Relaxed point defects in HfLu2Zn4S5O4 (C222)

Each is one defect in a periodic cell, named by the atoms that it adds and removes. Nearby atoms may have rearranged, and its site needn't be the most stable one. Unless it was free, the lattice is the bulk crystal's, which may come from another functional.

One O vacancy (Hf8Lu16O31S40Zn32), relaxed in r2SCAN:
127
Lattice="0 0 10.7158 0 10.7161 0 -19.4437 2.679 -16.0737" pbc="T T T"
O -18.303 9.525 -14.584
Hf -19.378 5.255 -13.494
Lu -17.08 2.65 -13.401
Lu -17.129 7.996 -13.398
O -18.365 6.495 -12.259
O -18.309 11.862 -12.251
S -15.168 6.691 -12.064
S -15.149 12.046 -12.053
O -18.032 3.773 -11.878
O -18.043 9.124 -11.84
Lu -17.129 5.357 -10.758
Zn -13.791 2.683 -10.712
Zn -13.796 8.033 -10.72
Lu -17.112 10.701 -10.737
O -18.041 6.917 -9.633
O -18.019 12.284 -9.637
S -15.169 4.03 -9.385
S -12.433 6.697 -9.383
S -15.162 9.374 -9.38
S -12.431 12.056 -9.379
O -18.303 4.171 -9.23
O -18.303 9.54 -9.215
Lu -17.1 2.66 -8.055
Lu -17.112 8.018 -8.054
Zn -11.076 2.678 -8.037
Zn -13.785 5.355 -8.046
Zn -11.078 8.034 -8.039
Zn -13.78 10.706 -8.048
O -18.31 6.505 -6.893
O -18.331 11.873 -6.883
S -9.718 1.342 -6.696
S -12.436 4.016 -6.701
S -15.15 6.701 -6.708
S -9.719 6.696 -6.698
S -12.431 9.375 -6.697
S -15.159 12.042 -6.713
O -18.022 9.121 -6.474
O -17.988 3.761 -6.446
Zn -13.795 2.674 -5.364
Zn -8.359 2.68 -5.356
Lu -17.081 5.354 -5.388
Zn -11.079 5.356 -5.361
Zn -13.791 8.042 -5.355
Zn -8.363 8.038 -5.358
Lu -17.1 10.7 -5.378
Zn -11.075 10.716 -5.359
Hf -19.411 13.359 -5.395
O -18.032 6.879 -4.267
O -17.984 12.312 -4.281
S -7.001 1.341 -4.016
S -15.174 4.013 -4.026
S -9.72 4.018 -4.019
S -12.436 6.695 -4.02
S -7.007 6.697 -4.019
S -15.169 9.369 -4.008
S -9.719 9.376 -4.017
S -12.436 12.052 -4.023
Zn -11.081 2.677 -2.682
Zn -5.653 2.681 -2.668
Zn -13.794 5.35 -2.689
Zn -8.362 5.357 -2.679
Zn -11.077 8.033 -2.681
Zn -5.663 8.04 -2.676
Zn -13.784 10.707 -2.683
Zn -8.36 10.717 -2.679
S -9.721 1.34 -1.342
S -4.265 1.357 -1.324
S -12.437 4.018 -1.343
S -7.008 4.021 -1.333
S -9.717 6.698 -1.34
S -4.287 6.707 -1.335
S -12.433 9.37 -1.34
S -7.003 9.385 -1.332
O -1.427 4.254 -1.086
O -1.452 9.6 -1.111
Zn -8.365 2.678 0.001
Lu -2.295 2.678 0.022
Zn -11.076 5.357 -0.005
Zn -5.645 5.354 0.006
Hf -0.004 5.357 0.006
Zn -8.36 8.038 0.002
Lu -2.341 8.036 0.012
Zn -11.077 10.714 -0.004
Zn -5.638 10.722 0.005
O -1.401 6.475 1.133
O -1.262 1.16 1.164
S -7.006 1.34 1.339
S -9.72 4.02 1.34
S -4.269 4.007 1.34
S -7.001 6.7 1.341
S -9.72 9.376 1.339
S -4.266 9.392 1.358
O -1.11 3.846 1.532
O -1.111 9.215 1.5
Zn -5.652 2.678 2.678
Lu -2.337 5.348 2.692
Zn -8.359 5.359 2.679
Zn -5.653 8.047 2.682
Hf -0.003 8.006 2.668
Zn -8.364 10.718 2.678
Lu -2.294 10.733 2.681
O -1.11 1.527 3.852
O -1.143 6.885 3.867
S -4.268 1.34 4.007
S -7.002 4.02 4.019
S -4.286 6.708 4.015
S -7.008 9.383 4.021
O -1.5 4.334 4.339
O -1.426 9.625 4.258
Hf -0.003 0.007 5.356
Lu -2.337 2.688 5.353
Zn -5.645 5.36 5.359
Hf -0.028 5.363 5.362
Lu -2.344 8.049 5.363
Zn -5.644 10.722 5.353
O -1.402 1.128 6.478
O -1.408 6.505 6.51
S -4.287 4.015 6.708
S -4.287 9.38 6.707
O -1.143 3.861 6.89
O -1.128 9.227 6.861
Hf -0.003 2.662 8.012
Hf -0.023 8.011 8.017
Lu -2.341 10.722 8.039
Lu -2.345 5.357 8.052
O -1.112 1.495 9.219
O -1.129 6.855 9.233
